Relaxed structures: P63/mmc LaSeF(10-14) on P4/nmm BaHCl(001)

1 cell of LaSeF(10-14) on 4 of BaHCl(001), with [1-210] along [100]; the film is strained by +4.6% and +3.9% in the plane and −3.1% along its normal. The learned potential PET-MAD placed the film on the substrate, for up to three pairs of terminations. DFT then relaxed up to 6 Å on each side of the interface, with the rest of the substrate held and the rest of the film rigid, and the same atoms of each slab alone.

The interface (24 Ba, 24 Cl, 22 F, 24 H, 22 La and 22 Se atoms), relaxed in r2SCAN+rVV10:
138
Lattice="4.369 0 0 0 17.4762 0 0 0 53.76" pbc="T T F"
Cl 2.185 0.002 6.629
Cl 2.185 4.371 6.629
Cl 2.185 8.74 6.629
Cl 2.185 13.109 6.629
Ba 0.003 2.184 7.667
Ba 0.003 6.553 7.667
Ba 0.003 10.922 7.667
Ba 0.003 15.291 7.667
H 2.18 2.182 9.161
H 4.368 4.366 9.161
H 2.18 6.551 9.161
H 4.368 8.735 9.161
H 2.18 10.921 9.161
H 4.368 13.104 9.161
H 2.18 15.29 9.161
H 4.368 17.473 9.161
Ba 2.181 0.002 10.648
Ba 2.181 4.371 10.648
Ba 2.181 8.74 10.648
Ba 2.181 13.109 10.648
Cl 0 2.184 11.641
Cl 0 6.554 11.641
Cl 0 10.923 11.641
Cl 0 15.292 11.641
Cl 2.185 0 13.843
Cl 2.185 4.369 13.843
Cl 2.185 8.738 13.843
Cl 2.185 13.107 13.843
Ba 0 2.184 14.839
Ba 0 6.554 14.839
Ba 0 10.923 14.839
Ba 0 15.292 14.839
H 0 0 16.336
H 2.185 2.184 16.336
H 0 4.369 16.336
H 2.185 6.554 16.336
H 0 8.738 16.336
H 2.185 10.923 16.336
H 0 13.107 16.336
H 2.185 15.292 16.336
Ba 2.185 0 17.833
Ba 2.185 4.369 17.833
Ba 2.185 8.738 17.833
Ba 2.185 13.107 17.833
Cl 0 2.184 18.828
Cl 0 6.554 18.828
Cl 0 10.923 18.828
Cl 0 15.292 18.828
Cl 2.185 0 21.031
Cl 2.185 4.369 21.031
Cl 2.185 8.738 21.031
Cl 2.185 13.107 21.031
Ba 4.368 2.288 22.005
Ba 0 10.935 22.025
Ba 0 15.209 22.006
Ba 0 6.505 22.089
H 0 0.017 23.197
H 4.369 8.788 23.445
H 2.185 15.095 23.43
H 2.184 2.375 23.464
H 2.184 6.465 23.524
H 2.185 10.976 23.644
H 4.368 4.358 23.673
H 0 12.98 23.713
Ba 2.185 0.036 24.514
Ba 2.184 8.654 24.905
Ba 2.185 13.106 25.249
Ba 2.183 4.371 25.29
Cl 0.001 15.451 25.483
Cl 4.367 6.721 25.838
Cl 4.367 1.812 25.878
Cl 0 10.586 26.312
F 2.187 17.083 27.148
La 0.004 16.674 28.1
Se 0.004 13.612 28.442
Se 0.016 4.44 28.478
F 0.003 1.358 28.925
La 0.006 10.359 29.227
F 2.189 11.4 29.303
La 2.2 2.693 29.631
Se 2.19 8.258 29.977
Se 2.19 16.761 30.261
F 2.2 4.871 30.738
La 2.191 13.642 30.669
La 0.016 5.919 31.128
F 0.006 14.688 31.356
Se 0.01 2.603 31.905
Se 0.004 11.442 31.902
F 0.008 8.126 32.368
La 0.007 16.838 32.546
La 2.194 9.153 33.039
F 2.192 0.476 33.084
Se 2.192 5.933 33.627
Se 2.191 14.669 33.627
La 2.189 2.673 34.203
F 2.191 11.399 34.195
F 0.003 3.783 34.782
La 0.009 12.51 34.778
Se 0.007 0.512 35.357
Se 0.008 9.252 35.358
La 0.004 5.992 35.933
F 0.007 14.718 35.925
F 2.187 7.103 36.512
La 2.193 15.829 36.508
Se 2.191 3.831 37.087
Se 2.192 12.571 37.088
F 2.191 0.561 37.655
La 2.189 9.311 37.663
La 0.009 1.672 38.238
F 0.003 10.422 38.242
Se 0.007 7.151 38.818
Se 0.008 15.89 38.818
F 0.007 3.88 39.386
La 0.004 12.631 39.393
La 2.193 4.991 39.968
F 2.187 13.741 39.972
Se 2.192 1.733 40.548
Se 2.191 10.47 40.548
F 2.191 7.199 41.116
La 2.189 15.95 41.123
La 0.011 8.245 41.663
F 0.003 16.964 41.771
Se 4.365 13.641 42.238
Se 0.009 5.091 42.305
F 0.005 10.386 42.815
La 0.014 1.761 43
F 2.201 2.781 43.368
La 2.192 11.416 43.525
Se 2.186 8.335 44.019
Se 2.183 16.804 44.146
La 2.2 4.848 44.673
F 2.185 13.71 44.797
La 0.001 14.722 44.816
Se 0.017 3.134 45.6
F 4.356 6.337 45.696
Se 0.001 11.58 45.7
La 4.367 8.568 46.187
F 2.185 8.435 47.188

The strained slab of P63/mmc LaSeF(10-14) alone (22 F, 22 La and 22 Se atoms), relaxed in r2SCAN+rVV10:
66
Lattice="4.369 0 0 0 17.4762 0 0 0 33.6" pbc="T T F"
F 2.049 16.526 6.677
La 4.238 16.446 7.68
F 3.972 1.225 8.022
Se 0.19 4.465 8.245
Se 4.324 13.484 8.196
La 4.347 10.379 9.054
F 2.157 11.367 9.082
La 2.404 2.771 9.241
Se 2.188 8.276 9.754
Se 2.092 16.769 9.867
La 2.144 13.649 10.394
F 2.33 4.872 10.5
La 0.125 5.885 10.878
F 4.33 14.708 11.057
Se 0.076 2.533 11.569
Se 4.359 11.428 11.652
F 0.021 8.108 12.116
La 4.362 16.847 12.224
F 2.198 0.438 12.783
La 2.199 9.107 12.791
Se 2.189 5.903 13.349
Se 2.188 14.639 13.348
La 2.186 2.643 13.924
F 2.188 11.368 13.916
F 0 3.753 14.503
La 0.006 12.48 14.499
Se 0.004 0.482 15.078
Se 0.005 9.222 15.079
F 0.004 14.688 15.646
La 0.001 5.962 15.654
F 2.185 7.072 16.233
La 2.19 15.799 16.229
Se 2.188 3.801 16.808
Se 2.189 12.541 16.809
F 2.188 0.531 17.376
La 2.186 9.281 17.384
La 0.006 1.642 17.959
F 0 10.392 17.963
Se 0.004 7.12 18.539
Se 0.005 15.86 18.539
F 0.004 3.85 19.107
La 0.001 12.6 19.114
La 2.19 4.961 19.689
F 2.185 13.711 19.693
Se 2.189 1.703 20.269
Se 2.188 10.44 20.269
F 2.188 7.169 20.837
La 2.186 15.919 20.845
La 0.008 8.214 21.384
F 0 16.934 21.492
Se 0.006 5.061 22.026
Se 4.362 13.61 21.959
F 0.002 10.356 22.536
La 0.011 1.731 22.721
F 2.198 2.75 23.089
La 2.189 11.385 23.246
Se 2.183 8.304 23.74
Se 2.18 16.773 23.867
La 2.197 4.818 24.395
F 2.182 13.68 24.518
La 4.367 14.691 24.537
Se 0.014 3.104 25.321
F 4.354 6.307 25.417
Se 4.367 11.55 25.422
La 4.364 8.538 25.908
F 2.182 8.405 26.91
